Relaxed crystal structures

Bi3Pd3O11 (Pn-3), relaxed in r2SCAN:
{"group": "Pn-3", "origin": 2, "cell": {"a": 9.335}, "sites": [["Bi", "8e", 0.3843, 0.3843, 0.3843], ["Bi", "4b", 0, 0, 0], ["Pd", "12g", 0.4068, 0.75, 0.25], ["O", "8e", 0.1469, 0.1469, 0.1469], ["O", "12f", 0.6053, 0.25, 0.25], ["O", "24h", 0.5817, 0.2444, 0.5381]]}

Ag2BiO4 (I41/a), relaxed in r2SCAN:
{"group": "I4_1/a", "origin": 2, "cell": {"a": 6.013, "c": 10.291}, "sites": [["Bi", "4b", 0, 0.25, 0.625], ["Ag", "8c", 0, 0, 0], ["O", "16f", 0.305, 0.0999, 0.0708]]}

Ag3Bi4O12 (R-3), relaxed in r2SCAN:
{"group": "R-3", "cell": {"a": 5.627, "c": 29.639}, "sites": [["Ag", "3a", 0, 0, 0], ["Ag", "6c", 0, 0, 0.1479], ["Bi", "6c", 0, 0, 0.4151], ["Bi", "6c", 0, 0, 0.2593], ["O", "18f", 0.3401, -0.0098, 0.0418], ["O", "18f", 0.6231, 0.0136, 0.119]]}

Ag2BiO4 (P43), relaxed in r2SCAN:
{"group": "P4_3", "cell": {"a": 6.028, "c": 10.277}, "sites": [["Ag", "4a", 0.0023, 0.2488, 0], ["Ag", "4a", 0.2502, 0.4977, 0.2539], ["Bi", "4a", 0.2385, 0.753, 0.8767], ["O", "4a", 0.0479, 0.5951, 0.6846], ["O", "4a", 0.0711, 0.0889, 0.8185], ["O", "4a", 0.106, 0.4395, 0.4281], ["O", "4a", 0.3914, 0.5431, 0.0756]]}

Ag3Bi4O12 (Im-3), relaxed in r2SCAN:
{"group": "Im-3", "cell": {"a": 8.221}, "sites": [["Ag", "6b", 0, 0.5, 0.5], ["Bi", "8c", 0.25, 0.25, 0.25], ["O", "24g", 0, 0.1757, 0.325]]}

AgBiO3 (Im-3), relaxed in r2SCAN:
{"group": "Im-3", "cell": {"a": 8.266}, "sites": [["Ag", "2a", 0, 0, 0], ["Ag", "6b", 0, 0.5, 0.5], ["Bi", "8c", 0.25, 0.25, 0.25], ["O", "24g", 0, 0.169, 0.3166]]}

Ag2BiO4 (I41/a), relaxed in HSE06:
{"group": "I4_1/a", "origin": 2, "cell": {"a": 6.023, "c": 10.225}, "sites": [["Bi", "4b", 0, 0.25, 0.625], ["Ag", "8c", 0, 0, 0], ["O", "16f", 0.3021, 0.0989, 0.0716]]}

Ag2BiO4 (P2/m), relaxed in r2SCAN:
{"group": "P2/m", "cell": {"a": 6.627, "b": 3.299, "c": 6.138, "beta": 119.75}, "sites": [["Bi", "1a", 0, 0, 0], ["Ag", "1e", 0.5, 0.5, 0], ["Ag", "1f", 0, 0.5, 0.5], ["O", "2m", 0.2723, 0, 0.9163], ["O", "2n", 0.1531, 0.5, 0.2601]]}

Ag2BiO4 (C2/c), relaxed in r2SCAN:
{"group": "I2/a", "cell": {"a": 5.984, "b": 10.282, "c": 6.06, "beta": 87.66}, "sites": [["Bi", "4e", 0.25, 0.6256, 0], ["Ag", "4a", 0, 0, 0], ["Ag", "4d", 0.25, 0.25, 0.25], ["O", "8f", 0.1092, 0.0733, 0.3045], ["O", "8f", 0.9432, 0.1824, 0.8372]]}
